Relaxed structures: Fm-3m YB12(110) on I222 Ag2BaSnS4(100)

3 cells of YB12(110) on 2 of Ag2BaSnS4(100), with [001] along [010]; the film is strained by +1.8% and −4.5% in the plane and +1.1% along its normal. The learned potential PET-MAD placed the film on the substrate, for up to three pairs of terminations. DFT then relaxed up to 6 Å on each side of the interface, with the rest of the substrate held and the rest of the film rigid, and the same atoms of each slab alone.

The interface (28 Ag, 144 B, 14 Ba, 56 S, 14 Sn and 12 Y atoms), relaxed in r2SCAN+rVV10:
268
Lattice="7.1502 0 0 0 16.1786 0 0 0 48" pbc="T T F"
S 4.952 1.542 6.876
S 2.196 6.558 6.87
S 4.952 9.632 6.876
S 2.196 14.647 6.87
Sn 3.574 0.003 8.059
Sn 3.574 8.092 8.059
Ag 6.948 1.439 8.368
Ba 3.572 4.049 8.429
Ag 0.205 6.648 8.37
Ag 6.948 9.528 8.368
Ba 3.572 12.138 8.429
Ag 0.205 14.737 8.37
S 2.067 1.328 9.493
S 5.077 6.768 9.495
S 2.067 9.417 9.493
S 5.077 14.857 9.495
S 5.689 2.674 10.386
S 1.454 5.421 10.39
S 5.689 10.764 10.386
S 1.454 13.51 10.39
Ag 3.514 1.654 11.63
Ag 3.631 6.452 11.628
Ag 3.514 9.743 11.63
Ag 3.631 14.541 11.628
Sn 7.149 4.045 11.684
Sn 7.149 12.134 11.684
Ba 0 0.001 11.788
Ba 0 8.091 11.788
S 1.391 2.666 13.089
S 5.759 5.423 13.089
S 1.391 10.755 13.089
S 5.759 13.513 13.089
S 4.966 1.379 13.731
S 2.184 6.71 13.731
S 4.966 9.468 13.731
S 2.184 14.8 13.731
Sn 3.575 0 15.121
Ag 0 2.521 15.121
Ba 3.575 4.045 15.121
Ag 0 5.568 15.121
Sn 3.575 8.089 15.121
Ag 0 10.611 15.121
Ba 3.575 12.134 15.121
Ag 0 13.657 15.121
S 2.184 1.379 16.512
S 4.966 6.71 16.512
S 2.184 9.468 16.512
S 4.966 14.8 16.512
S 5.759 2.666 17.154
S 1.391 5.423 17.154
S 5.759 10.755 17.154
S 1.391 13.513 17.154
Ba 0 0 18.544
Ag 3.575 1.523 18.544
Sn 0 4.045 18.544
Ag 3.575 6.566 18.544
Ba 0 8.089 18.544
Ag 3.575 9.613 18.544
Sn 0 12.134 18.544
Ag 3.575 14.655 18.544
S 1.391 2.666 19.934
S 5.759 5.423 19.934
S 1.391 10.755 19.934
S 5.759 13.513 19.934
S 4.966 1.379 20.576
S 2.184 6.71 20.576
S 4.966 9.468 20.576
S 2.184 14.8 20.576
Sn 3.575 0 21.966
Ag 0 2.521 21.966
Ba 3.575 4.045 21.966
Ag 0 5.568 21.966
Sn 3.575 8.089 21.966
Ag 0 10.611 21.966
Ba 3.575 12.134 21.966
Ag 0 13.657 21.966
S 2.184 1.379 23.357
S 4.966 6.71 23.357
S 2.184 9.468 23.357
S 4.966 14.8 23.357
S 5.759 2.666 23.999
S 1.391 5.423 23.999
S 5.759 10.755 23.999
S 1.391 13.513 23.999
Ba 0.132 0.075 25.439
Sn 7.113 4.077 25.419
Ba 7.005 8.061 25.415
Ag 3.48 9.383 25.382
Sn 0.009 12.124 25.389
Ag 3.651 14.983 25.448
Ag 3.625 1.799 25.492
Ag 3.503 6.239 25.453
S 5.844 13.73 26.475
S 1.441 2.701 26.68
S 5.598 5.411 26.714
S 1.06 10.726 27.08
S 1.728 6.366 27.398
S 4.547 9.113 27.497
S 5.242 1.582 27.573
S 2.588 15.191 27.631
Ba 3.725 12.386 28.047
Ba 3.461 4.014 28.605
Sn 2.666 8.008 28.928
Ag 6.482 9.905 29.058
Sn 4.335 16.115 29.128
Ag 6.618 2.969 29.246
S 6.361 14.439 29.455
Ag 0.376 5.532 29.56
S 1.6 1.538 29.722
S 4.827 6.722 29.738
Ag 0.564 12.23 29.761
S 3.234 10.432 30.185
B 1.714 7.565 31.211
B 4.373 0.601 31.343
B 1.657 0.653 31.323
B 6.677 4.046 31.252
B 4.023 5.849 31.293
B 2.154 5.903 31.298
B 6.663 10.021 31.273
B 6.564 14.53 31.31
B 2.153 2.394 31.395
B 4.519 7.595 31.375
B 2.053 11.305 31.387
B 2.206 13.204 31.352
B 3.892 13.223 31.44
B 3.991 2.3 31.503
B 4.144 11.367 31.505
B 0.536 8.617 31.915
B 5.346 3.213 32.031
B 0.783 5.071 32.024
B 5.637 8.683 32.004
B 0.521 15.814 32.038
B 5.357 5.002 32.129
B 0.874 14.05 32.087
B 5.559 15.842 32.088
B 2.994 1.144 32.242
B 0.863 3.289 32.177
B 3.104 7.036 32.195
B 0.88 10.356 32.231
B 5.209 14.042 32.189
B 5.316 10.41 32.262
B 3.02 12.173 32.471
B 6.634 13.135 32.628
B 6.676 11.358 32.659
B 6.66 0.667 32.945
B 6.673 2.39 32.904
B 6.642 5.964 32.879
B 6.651 7.688 32.936
Y 3.096 9.5 33.005
Y 3.066 4.244 33.069
Y 3.049 14.934 33.106
B 0.704 8.709 33.847
B 3.076 1.299 33.94
B 0.741 3.273 33.931
B 5.406 3.272 33.864
B 0.647 5.091 33.91
B 5.506 5.086 33.94
B 3.088 6.918 33.901
B 5.494 8.706 33.888
B 0.623 13.986 33.889
B 5.515 13.986 33.927
B 0.595 15.849 33.933
B 5.544 15.857 33.944
B 0.563 10.543 33.973
B 5.638 10.553 33.985
B 3.08 12.152 34.092
B 1.79 0.539 34.831
B 4.364 0.55 34.837
B 1.941 2.374 34.796
B 4.209 2.383 34.772
B 6.649 4.106 34.847
B 1.854 5.991 34.799
B 4.31 5.994 34.81
B 1.864 7.815 34.782
B 4.304 7.821 34.796
B 1.823 13.158 34.834
B 4.329 13.153 34.85
B 6.674 9.533 34.878
B 1.751 11.382 34.883
B 4.416 11.379 34.878
B 6.648 14.881 34.872
B 3.083 10.473 35.644
Y 6.659 1.486 35.734
B 3.078 5.057 35.737
Y 6.651 6.872 35.733
B 3.081 8.72 35.712
B 3.077 14.079 35.694
B 3.081 15.835 35.697
B 3.08 3.315 35.771
Y 6.657 12.275 35.826
B 1.837 0.565 36.616
B 4.324 0.565 36.613
B 1.84 2.372 36.617
B 4.32 2.373 36.618
B 6.654 4.162 36.575
B 1.837 5.958 36.616
B 4.324 5.958 36.613
B 1.84 7.765 36.617
B 4.32 7.766 36.618
B 6.654 9.555 36.575
B 1.837 11.351 36.616
B 4.324 11.351 36.613
B 1.84 13.158 36.617
B 4.32 13.159 36.618
B 6.654 14.947 36.575
B 3.08 1.464 37.466
B 0.659 3.238 37.51
B 5.501 3.238 37.512
B 0.653 5.093 37.509
B 5.508 5.095 37.508
B 3.08 6.857 37.466
B 0.659 8.631 37.51
B 5.501 8.631 37.512
B 0.653 10.486 37.509
B 5.508 10.488 37.508
B 3.08 12.25 37.466
B 0.659 14.024 37.51
B 5.501 14.024 37.512
B 0.653 15.879 37.509
B 5.508 15.88 37.508
Y 3.081 4.164 38.337
Y 3.081 9.557 38.337
Y 3.081 14.95 38.337
B 6.655 0.589 38.55
B 6.657 2.353 38.547
B 6.655 5.982 38.55
B 6.657 7.746 38.547
B 6.655 11.375 38.55
B 6.657 13.139 38.547
B 3.079 1.462 39.109
B 3.079 6.855 39.109
B 3.079 12.248 39.109
B 0.818 3.267 39.366
B 5.346 3.266 39.368
B 0.812 5.062 39.368
B 5.351 5.061 39.368
B 0.818 8.66 39.366
B 5.346 8.659 39.368
B 0.812 10.455 39.368
B 5.351 10.454 39.368
B 0.818 14.053 39.366
B 5.346 14.052 39.368
B 0.812 15.848 39.368
B 5.351 15.846 39.368
B 6.657 4.156 40.102
B 6.657 9.548 40.102
B 6.657 14.941 40.102
B 2.08 0.563 40.211
B 4.083 0.566 40.207
B 2.084 2.366 40.206
B 4.079 2.367 40.207
B 2.08 5.956 40.211
B 4.083 5.959 40.207
B 2.084 7.759 40.206
B 4.079 7.76 40.207
B 2.08 11.349 40.211
B 4.083 11.352 40.207
B 2.084 13.152 40.206
B 4.079 13.153 40.207
Y 6.652 1.469 40.903
Y 6.652 6.862 40.903
Y 6.652 12.255 40.903
B 3.08 3.365 41.183
B 3.085 4.96 41.183
B 3.08 8.758 41.183
B 3.085 10.353 41.183
B 3.08 14.151 41.183
B 3.085 15.746 41.183

The strained slab of Fm-3m YB12(110) alone (144 B and 12 Y atoms), relaxed in r2SCAN+rVV10:
156
Lattice="7.1502 0 0 0 16.1786 0 0 0 23.04" pbc="T T F"
B 2.239 2.371 6.593
B 3.938 2.371 6.593
B 2.239 7.764 6.593
B 3.938 7.764 6.593
B 2.239 13.157 6.593
B 3.938 13.157 6.593
B 1.695 0.808 6.709
B 4.483 0.808 6.709
B 1.695 6.201 6.709
B 4.483 6.201 6.709
B 1.695 11.594 6.709
B 4.483 11.594 6.709
B 6.664 3.763 6.826
B 6.664 9.156 6.826
B 6.664 14.549 6.826
B 0.573 5.098 7.196
B 5.605 5.098 7.196
B 0.573 10.491 7.196
B 5.605 10.491 7.196
B 0.573 15.883 7.196
B 5.605 15.884 7.196
B 0.966 3.253 7.342
B 5.211 3.253 7.342
B 0.966 8.646 7.342
B 5.211 8.646 7.342
B 0.966 14.039 7.342
B 5.211 14.039 7.342
B 3.089 1.194 7.577
B 3.089 6.587 7.577
B 3.089 11.98 7.577
B 6.664 2.445 8
B 6.664 7.838 8
B 6.664 13.231 8
B 6.664 0.734 8.098
B 6.664 6.127 8.098
B 6.664 11.52 8.098
Y 3.089 4.243 8.261
Y 3.089 9.635 8.261
Y 3.089 15.028 8.261
B 0.785 3.312 9.124
B 5.392 3.312 9.124
B 0.785 8.705 9.124
B 5.393 8.705 9.124
B 0.785 14.098 9.124
B 5.392 14.098 9.124
B 0.516 5.17 9.203
B 5.661 5.17 9.202
B 0.516 10.563 9.203
B 5.661 10.563 9.202
B 0.516 15.956 9.203
B 5.661 15.956 9.202
B 3.088 1.236 9.269
B 3.088 6.628 9.269
B 3.088 12.021 9.269
B 1.972 2.413 10.025
B 4.205 2.412 10.025
B 1.972 7.806 10.025
B 4.206 7.805 10.026
B 1.972 13.198 10.025
B 4.205 13.198 10.026
B 1.735 0.603 10.108
B 4.442 0.603 10.106
B 6.664 4.045 10.061
B 1.735 5.996 10.108
B 4.442 5.996 10.106
B 6.664 9.438 10.061
B 1.735 11.389 10.108
B 4.442 11.389 10.106
B 6.664 14.831 10.061
B 3.088 5.124 10.871
B 3.088 10.517 10.871
B 3.088 15.91 10.871
Y 6.664 1.561 11
B 3.089 3.367 10.975
Y 6.664 6.954 11
B 3.089 8.759 10.974
Y 6.664 12.347 11
B 3.089 14.152 10.974
B 6.663 4.189 11.817
B 6.663 9.582 11.817
B 6.663 14.975 11.817
B 1.845 0.592 11.858
B 4.332 0.592 11.854
B 1.849 2.4 11.858
B 4.329 2.401 11.86
B 1.845 5.985 11.858
B 4.332 5.985 11.854
B 1.849 7.792 11.858
B 4.329 7.793 11.86
B 1.845 11.378 11.858
B 4.332 11.378 11.854
B 1.849 13.185 11.858
B 4.329 13.186 11.86
B 3.088 1.492 12.708
B 5.516 5.122 12.75
B 3.088 6.884 12.708
B 5.516 10.515 12.75
B 3.088 12.277 12.708
B 5.516 15.908 12.75
B 0.668 3.266 12.752
B 5.51 3.265 12.753
B 0.662 5.121 12.75
B 0.668 8.659 12.752
B 5.51 8.658 12.753
B 0.662 10.514 12.75
B 0.668 14.051 12.752
B 5.51 14.051 12.753
B 0.662 15.906 12.75
Y 3.09 4.191 13.579
Y 3.09 9.584 13.579
Y 3.09 14.977 13.579
B 6.664 0.616 13.791
B 6.666 2.38 13.788
B 6.664 6.009 13.791
B 6.666 7.773 13.788
B 6.664 11.402 13.791
B 6.666 13.166 13.788
B 3.088 1.49 14.351
B 3.088 6.882 14.351
B 3.088 12.275 14.351
B 0.826 3.294 14.608
B 5.354 3.293 14.61
B 0.821 5.089 14.61
B 5.36 5.088 14.609
B 0.826 8.687 14.608
B 5.354 8.686 14.61
B 0.821 10.482 14.61
B 5.36 10.481 14.609
B 0.826 14.08 14.608
B 5.354 14.079 14.61
B 0.821 15.875 14.61
B 5.36 15.874 14.609
B 6.665 4.183 15.344
B 6.665 9.576 15.344
B 6.665 14.969 15.344
B 4.092 0.594 15.449
B 2.093 2.394 15.448
B 4.088 2.395 15.449
B 4.092 5.987 15.449
B 2.093 7.786 15.448
B 4.088 7.787 15.449
B 4.092 11.379 15.449
B 2.093 13.179 15.448
B 4.088 13.18 15.449
B 2.089 0.59 15.452
B 2.089 5.983 15.452
B 2.089 11.376 15.452
Y 6.661 1.496 16.144
Y 6.661 6.889 16.144
Y 6.661 12.282 16.144
B 3.089 3.392 16.424
B 3.094 4.988 16.425
B 3.089 8.785 16.424
B 3.094 10.38 16.425
B 3.089 14.178 16.424
B 3.094 15.773 16.425

The interface (28 Ag, 144 B, 14 Ba, 56 S, 14 Sn and 12 Y atoms), relaxed in r2SCAN+rVV10:
268
Lattice="7.1502 0 0 0 16.1786 0 0 0 48" pbc="T T F"
S 4.952 1.542 6.667
S 2.196 6.558 6.661
S 4.952 9.632 6.667
S 2.196 14.647 6.661
Sn 3.574 0.003 7.85
Sn 3.574 8.092 7.85
Ag 6.948 1.439 8.159
Ba 3.572 4.049 8.22
Ag 0.205 6.648 8.161
Ag 6.948 9.528 8.159
Ba 3.572 12.138 8.22
Ag 0.205 14.737 8.161
S 2.067 1.328 9.284
S 5.077 6.768 9.286
S 2.067 9.417 9.284
S 5.077 14.857 9.286
S 5.689 2.674 10.178
S 1.454 5.421 10.181
S 5.689 10.764 10.178
S 1.454 13.51 10.181
Ag 3.514 1.654 11.421
Ag 3.631 6.452 11.419
Ag 3.514 9.743 11.421
Ag 3.631 14.541 11.419
Sn 7.149 4.045 11.475
Sn 7.149 12.134 11.475
Ba 0 0.001 11.579
Ba 0 8.091 11.579
S 1.391 2.666 12.88
S 5.759 5.423 12.88
S 1.391 10.755 12.88
S 5.759 13.513 12.88
S 4.966 1.379 13.522
S 2.184 6.71 13.522
S 4.966 9.468 13.522
S 2.184 14.8 13.522
Sn 3.575 0 14.912
Ag 0 2.521 14.912
Ba 3.575 4.045 14.912
Ag 0 5.568 14.912
Sn 3.575 8.089 14.912
Ag 0 10.611 14.912
Ba 3.575 12.134 14.912
Ag 0 13.657 14.912
S 2.184 1.379 16.303
S 4.966 6.71 16.303
S 2.184 9.468 16.303
S 4.966 14.8 16.303
S 5.759 2.666 16.945
S 1.391 5.423 16.945
S 5.759 10.755 16.945
S 1.391 13.513 16.945
Ba 0 0 18.335
Ag 3.575 1.523 18.335
Sn 0 4.045 18.335
Ag 3.575 6.566 18.335
Ba 0 8.089 18.335
Ag 3.575 9.613 18.335
Sn 0 12.134 18.335
Ag 3.575 14.655 18.335
S 1.391 2.666 19.725
S 5.759 5.423 19.725
S 1.391 10.755 19.725
S 5.759 13.513 19.725
S 4.966 1.379 20.367
S 2.184 6.71 20.367
S 4.966 9.468 20.367
S 2.184 14.8 20.367
Sn 3.575 0 21.758
Ag 0 2.521 21.758
Ba 3.575 4.045 21.758
Ag 0 5.568 21.758
Sn 3.575 8.089 21.758
Ag 0 10.611 21.758
Ba 3.575 12.134 21.758
Ag 0 13.657 21.758
S 2.184 1.379 23.148
S 4.966 6.71 23.148
S 2.184 9.468 23.148
S 4.966 14.8 23.148
S 5.759 2.666 23.79
S 1.391 5.423 23.79
S 5.759 10.755 23.79
S 1.391 13.513 23.79
Ba 7.144 0.055 25.069
Ba 0.005 8.081 25.133
Sn 0.004 12.133 25.127
Sn 0.033 4.027 25.207
Ag 3.59 6.614 25.243
Ag 3.503 14.7 25.161
Ag 3.583 1.621 25.321
Ag 3.676 9.638 25.263
S 5.701 13.548 26.328
S 1.4 10.702 26.413
S 1.436 2.665 26.551
S 5.804 5.472 26.574
S 2.242 6.953 27.326
S 2.257 15.007 27.277
S 4.801 1.455 27.629
S 4.836 9.339 27.572
Ba 3.547 12.206 28.225
Ag 0.109 14.647 28.195
Ag 6.882 10.258 28.38
Ag 0.266 6.109 28.507
Ba 3.661 4.336 28.56
Ag 7.005 1.451 28.668
Sn 3.498 16.142 29.162
Sn 3.243 8.218 29.269
S 5.282 14.399 29.46
S 1.776 10.253 29.741
S 1.578 2.598 29.926
S 6.21 6.371 30.6
B 2.709 10.984 31.281
B 2.895 0.267 31.36
B 2.612 1.918 31.368
B 2.843 7.288 31.367
Y 6.743 3.701 31.609
B 2.89 5.694 31.587
Y 6.601 9.168 31.619
B 2.845 12.599 31.555
Y 6.57 14.494 31.693
B 3.824 10.063 32.436
B 3.753 2.821 32.504
B 3.858 4.646 32.501
B 6.441 6.412 32.5
B 1.89 8.231 32.524
B 3.859 8.222 32.527
B 1.914 13.626 32.547
B 3.825 13.619 32.534
B 1.889 15.493 32.481
B 3.862 15.485 32.493
B 6.454 1.23 32.59
B 1.891 4.689 32.62
B 1.891 10.055 32.624
B 6.466 11.886 32.562
B 1.926 2.886 32.709
B 5.129 10.947 33.246
B 0.577 0.176 33.311
B 5.159 0.182 33.312
B 5.062 1.944 33.292
B 5.12 5.555 33.34
B 0.609 7.341 33.332
B 5.122 7.33 33.345
B 0.609 10.961 33.344
B 5.107 12.709 33.349
B 0.66 1.924 33.401
B 0.619 5.577 33.374
B 0.636 12.714 33.388
B 2.903 9.151 33.617
B 2.88 14.614 33.61
B 2.919 3.786 33.672
B 6.43 2.828 34.038
B 6.441 4.587 34.038
B 6.425 10.011 34.044
B 6.446 8.272 34.094
B 6.437 13.627 34.118
B 6.439 15.387 34.08
Y 2.874 1.013 34.371
Y 2.871 6.45 34.37
Y 2.874 11.793 34.365
B 0.33 0.089 35.224
B 5.396 0.09 35.216
B 0.455 2 35.204
B 5.267 1.986 35.182
B 0.34 5.478 35.205
B 5.396 5.476 35.191
B 0.464 7.368 35.158
B 5.283 7.373 35.164
B 0.336 10.865 35.219
B 5.384 10.872 35.203
B 0.472 12.763 35.201
B 5.259 12.761 35.192
B 2.891 3.851 35.31
B 2.885 9.187 35.271
B 2.867 14.613 35.265
B 6.438 1.13 36.148
B 1.664 2.824 36.106
B 4.079 2.814 36.097
B 1.557 4.634 36.108
B 4.202 4.629 36.123
B 6.447 6.509 36.138
B 1.665 8.194 36.088
B 4.086 8.196 36.1
B 1.567 10.006 36.1
B 4.177 10.012 36.103
B 6.44 11.893 36.148
B 1.669 13.596 36.1
B 4.067 13.595 36.097
B 1.557 15.417 36.102
B 4.181 15.416 36.104
B 2.874 0.131 37.009
B 2.87 1.833 37.006
Y 6.446 3.679 37.013
B 2.874 5.524 37.009
B 2.87 7.226 37.006
Y 6.446 9.072 37.013
B 2.874 10.917 37.009
B 2.87 12.618 37.006
Y 6.446 14.464 37.013
B 6.444 1.122 37.883
B 1.727 2.788 37.93
B 4.016 2.79 37.925
B 1.553 4.595 37.857
B 4.191 4.595 37.861
B 6.444 6.515 37.883
B 1.727 8.181 37.93
B 4.016 8.183 37.925
B 1.553 9.988 37.857
B 4.191 9.988 37.861
B 6.444 11.908 37.883
B 1.727 13.574 37.93
B 4.016 13.576 37.925
B 1.553 15.38 37.857
B 4.191 15.381 37.861
B 0.315 0.042 38.737
B 5.43 0.039 38.748
B 2.87 3.905 38.71
B 0.315 5.435 38.737
B 5.43 5.431 38.748
B 2.87 9.298 38.71
B 0.315 10.828 38.737
B 5.43 10.824 38.748
B 2.87 14.691 38.71
B 0.554 1.89 38.832
B 5.189 1.893 38.829
B 0.554 7.283 38.832
B 5.189 7.286 38.829
B 0.554 12.676 38.832
B 5.189 12.679 38.829
Y 2.87 0.976 39.614
Y 2.87 6.369 39.614
Y 2.87 11.762 39.614
B 6.446 2.729 39.937
B 6.456 4.439 39.863
B 6.446 8.122 39.937
B 6.456 9.832 39.863
B 6.446 13.514 39.937
B 6.456 15.225 39.863
B 2.865 3.989 40.413
B 2.865 9.382 40.413
B 2.865 14.775 40.413
B 0.737 1.932 40.642
B 5.005 1.93 40.634
B 0.737 7.325 40.642
B 5.005 7.322 40.634
B 0.737 12.718 40.642
B 5.005 12.715 40.634
B 0.249 0.117 40.875
B 5.484 0.115 40.857
B 0.249 5.51 40.875
B 5.484 5.508 40.857
B 0.249 10.903 40.875
B 5.484 10.901 40.857
B 1.354 4.332 41.181
B 4.369 4.343 41.186
B 1.354 9.725 41.181
B 4.369 9.736 41.186
B 1.354 15.118 41.181
B 4.369 15.129 41.186
B 6.444 1.488 41.258
B 6.444 6.881 41.258
B 6.444 12.274 41.258
B 2.029 2.81 41.355
B 3.714 2.813 41.354
B 2.029 8.203 41.355
B 3.714 8.206 41.354
B 2.029 13.595 41.355
B 3.714 13.598 41.354

The strained slab of Fm-3m YB12(110) alone (144 B and 12 Y atoms), relaxed in r2SCAN+rVV10:
156
Lattice="7.1502 0 0 0 16.1786 0 0 0 23.04" pbc="T T F"
B 2.88 0.28 6.608
B 2.882 1.854 6.629
B 2.88 5.673 6.608
B 2.882 7.247 6.629
B 2.88 11.066 6.608
B 2.882 12.64 6.629
Y 6.456 3.751 6.816
Y 6.456 9.144 6.816
Y 6.456 14.537 6.816
B 6.456 1.224 7.603
B 1.911 2.881 7.618
B 3.851 2.882 7.617
B 1.829 4.681 7.563
B 3.934 4.682 7.565
B 6.456 6.616 7.603
B 1.911 8.274 7.618
B 3.851 8.274 7.617
B 1.829 10.074 7.563
B 3.934 10.075 7.565
B 6.456 12.009 7.603
B 1.911 13.666 7.618
B 3.851 13.667 7.617
B 1.829 15.467 7.563
B 3.934 15.467 7.565
B 0.543 0.185 8.376
B 5.218 0.186 8.378
B 0.641 1.954 8.441
B 5.121 1.955 8.439
B 0.543 5.578 8.376
B 5.218 5.579 8.378
B 0.641 7.347 8.441
B 5.121 7.348 8.439
B 0.543 10.971 8.376
B 5.218 10.971 8.378
B 0.641 12.74 8.441
B 5.121 12.741 8.439
B 2.881 3.836 8.681
B 2.881 9.229 8.681
B 2.881 14.621 8.681
B 6.456 2.855 9.21
B 6.456 4.597 9.202
B 6.456 8.248 9.21
B 6.456 9.99 9.202
B 6.456 13.641 9.21
B 6.456 15.383 9.202
Y 2.881 1.042 9.392
Y 2.881 6.434 9.392
Y 2.881 11.827 9.392
B 0.373 0.12 10.286
B 5.389 0.12 10.286
B 0.505 1.999 10.268
B 5.256 1.998 10.266
B 2.881 3.858 10.329
B 0.373 5.513 10.285
B 5.389 5.512 10.286
B 0.505 7.392 10.268
B 5.256 7.391 10.266
B 2.881 9.251 10.329
B 0.373 10.906 10.286
B 5.389 10.905 10.286
B 0.505 12.785 10.268
B 5.256 12.784 10.266
B 2.881 14.643 10.329
B 6.455 1.152 11.216
B 1.688 2.84 11.169
B 4.072 2.839 11.167
B 1.578 4.66 11.173
B 4.185 4.66 11.175
B 6.455 6.545 11.216
B 1.688 8.233 11.169
B 4.072 8.232 11.167
B 1.578 10.053 11.173
B 4.185 10.052 11.175
B 6.455 11.937 11.216
B 1.688 13.626 11.169
B 4.072 13.624 11.167
B 1.578 15.446 11.173
B 4.185 15.445 11.175
B 2.884 0.16 12.078
B 2.88 1.862 12.075
Y 6.455 3.708 12.083
B 2.884 5.553 12.078
B 2.88 7.255 12.075
Y 6.455 9.1 12.083
B 2.884 10.946 12.078
B 2.88 12.647 12.075
Y 6.455 14.493 12.083
B 1.562 4.624 12.926
B 4.2 4.624 12.93
B 1.562 10.016 12.926
B 4.2 10.017 12.93
B 1.562 15.409 12.926
B 4.2 15.41 12.93
B 6.453 1.151 12.953
B 1.736 2.817 13
B 4.025 2.819 12.995
B 6.453 6.544 12.953
B 1.736 8.21 13
B 4.025 8.212 12.995
B 6.453 11.936 12.953
B 1.736 13.603 13
B 4.025 13.605 12.995
B 0.324 0.071 13.806
B 5.439 0.068 13.818
B 2.88 3.934 13.78
B 0.324 5.464 13.806
B 5.439 5.46 13.818
B 2.88 9.327 13.78
B 0.324 10.857 13.806
B 5.439 10.853 13.818
B 2.88 14.72 13.78
B 0.564 1.919 13.902
B 5.199 1.922 13.899
B 0.564 7.312 13.902
B 5.199 7.315 13.899
B 0.564 12.705 13.902
B 5.199 12.708 13.899
Y 2.879 1.005 14.684
Y 2.879 6.398 14.684
Y 2.879 11.791 14.684
B 6.466 4.468 14.933
B 6.466 9.861 14.933
B 6.466 15.254 14.933
B 6.456 2.758 15.006
B 6.456 8.151 15.006
B 6.456 13.543 15.006
B 2.874 4.018 15.482
B 2.874 9.411 15.482
B 2.874 14.804 15.482
B 0.746 1.961 15.711
B 5.015 1.958 15.703
B 0.746 7.354 15.711
B 5.015 7.351 15.703
B 0.746 12.747 15.711
B 5.015 12.744 15.703
B 0.259 0.146 15.945
B 5.493 0.144 15.926
B 0.259 5.539 15.945
B 5.493 5.537 15.926
B 0.259 10.931 15.945
B 5.493 10.93 15.926
B 6.454 1.517 16.327
B 1.364 4.361 16.25
B 4.378 4.372 16.256
B 6.454 6.91 16.327
B 1.364 9.754 16.25
B 4.378 9.765 16.256
B 6.454 12.303 16.327
B 1.364 15.147 16.25
B 4.378 15.158 16.256
B 2.039 2.839 16.425
B 3.723 2.842 16.423
B 2.039 8.232 16.425
B 3.723 8.235 16.423
B 2.039 13.624 16.425
B 3.723 13.627 16.423
